Relaxed crystal structures

K2Pb(SO4)2 (R-3m), relaxed in HSE06:
{"group": "R-3m", "cell": {"a": 5.545, "c": 21.074}, "sites": [["K", "6c", 0, 0, 0.203], ["Pb", "3a", 0, 0, 0], ["S", "6c", 0, 0, 0.4012], ["O", "6c", 0, 0, 0.3316], ["O", "18h", 0.1453, 0.8547, 0.5749]]}

KY(SO4)2 (P-3m1), relaxed in HSE06:
{"group": "P-3m1", "cell": {"a": 5.408, "c": 7.994}, "sites": [["K", "1a", 0, 0, 0], ["Y", "1b", 0, 0, 0.5], ["S", "2d", "1/3", "2/3", 0.2607], ["O", "2d", "1/3", "2/3", 0.0808], ["O", "6i", 0.1857, 0.8143, 0.327]]}

KLiSO4 (R3), relaxed in HSE06:
{"group": "R3", "cell": {"a": 5.205, "c": 13.386}, "sites": [["K", "3a", 0, 0, 0.481], ["Li", "3a", 0, 0, 0.2434], ["S", "3a", 0, 0, -0.0071], ["O", "3a", 0, 0, 0.103], ["O", "9b", 0.2425, 0.2866, 0.9569]]}

KLiS2O7 (P2), relaxed in HSE06:
{"group": "P2", "cell": {"a": 6.45, "b": 4.657, "c": 6.177, "beta": 96.82}, "sites": [["K", "1b", 0, 0.374, 0.5], ["Li", "1c", 0.5, 0.476, 0], ["S", "2e", 0.2101, -0.0387, 0.117], ["O", "1a", 0, 0.124, 0], ["O", "2e", 0.3468, 0.2045, 0.1607], ["O", "2e", 0.2697, 0.7616, 0.9572], ["O", "2e", 0.1488, 0.8352, 0.3121]]}

KNaS2O7 (C2), relaxed in HSE06:
{"group": "I2", "cell": {"a": 7.572, "b": 8.836, "c": 5.696, "beta": 91.94}, "sites": [["K", "2a", 0, 0.635, 0], ["Na", "2b", 0, 0.8847, 0.5], ["S", "4c", 0.1867, 0.0531, 0.0217], ["O", "2a", 0, 0.1456, 0], ["O", "4c", 0.3115, 0.165, -0.0498], ["O", "4c", 0.1665, 0.9256, 0.8649], ["O", "4c", 0.2069, 1.0118, 0.2672]]}

KLiS2O7 (C2), relaxed in HSE06:
{"group": "I2", "cell": {"a": 7.717, "b": 7.17, "c": 7.046, "beta": 65.21}, "sites": [["K", "2a", 0, 0.587, 0], ["Li", "2b", 0, 0.882, 0.5], ["S", "4c", 0.1712, 0.0768, 0.037], ["O", "2a", 0, 0.1831, 0], ["O", "4c", 0.3141, 0.2216, 0.9699], ["O", "4c", 0.2208, 0.9158, 0.9032], ["O", "4c", 0.0945, 1.038, 0.2572]]}

KLiSO4 (I-4), relaxed in HSE06:
{"group": "I-4", "cell": {"a": 5.355, "c": 7.167}, "sites": [["K", "2a", 0, 0, 0], ["Li", "2c", 0, 0.5, 0.25], ["S", "2b", 0, 0, 0.5], ["O", "8g", 0.0952, 0.2038, 0.3813]]}

K2Be(SO4)2 (P-4), relaxed in HSE06:
{"group": "P-4", "cell": {"a": 5.04, "c": 7.746}, "sites": [["Be", "1a", 0, 0, 0], ["S", "2g", 0, 0.5, 0.2166], ["K", "2g", 0, 0.5, 0.6669], ["O", "4h", 0.0826, 0.272, 0.1043], ["O", "4h", 0.2243, 0.5757, 0.3224]]}

K2Be(SO4)2 (C2), relaxed in HSE06:
{"group": "C2", "cell": {"a": 6.974, "b": 6.895, "c": 7.972, "beta": 90.54}, "sites": [["Be", "2a", 0, 0, 0], ["S", "4c", 0.2686, 0.2352, 0.2013], ["K", "4c", 0.763, 0.2439, 0.3156], ["O", "4c", 0.0842, 0.1355, 0.1523], ["O", "4c", 0.8176, 0.8708, 0.0616], ["O", "4c", 0.4182, 0.0925, 0.2245], ["O", "4c", 0.2327, 0.3451, 0.3535]]}

K2Be(SO4)2 (P3), relaxed in HSE06:
{"group": "P3", "cell": {"a": 4.982, "c": 9.406}, "sites": [["K", "1c", "2/3", "1/3", 0.262], ["K", "1c", "2/3", "1/3", 0.6686], ["Be", "1b", "1/3", "2/3", 0.8364], ["S", "1a", 0, 0, -0.0504], ["S", "1b", "1/3", "2/3", 0.5066], ["O", "1a", 0, 0, 0.1024], ["O", "1b", "1/3", "2/3", 0.6711], ["O", "3d", 0.2304, 0.3094, -0.1073], ["O", "3d", 0.6113, 0.9475, 0.4636]]}

K2Be(SO4)2 (P1), relaxed in HSE06:
{"group": "P1", "cell": {"a": 5.175, "b": 4.955, "c": 9.409, "alpha": 100.34, "beta": 93.54, "gamma": 121.26}, "sites": [["Be", "1a", 0, 0, 0], ["K", "1a", 0.4269, 0.8099, 0.1667], ["K", "1a", 0.9055, 0.5924, 0.5646], ["S", "1a", 0.6259, 0.2747, 0.8916], ["S", "1a", 0.1013, 0.1616, 0.3246], ["O", "1a", 0.9998, -0.037, 0.1623], ["O", "1a", 0.8037, 0.6275, 0.8917], ["O", "1a", 0.8384, 0.2112, 0.9717], ["O", "1a", 0.3746, 0.2136, 0.9763], ["O", "1a", 0.1051, 0.4571, 0.3251], ["O", "1a", 0.4003, 0.2207, 0.3749], ["O", "1a", 0.869, -0.037, 0.4035], ["O", "1a", 0.5078, 0.0802, 0.743]]}
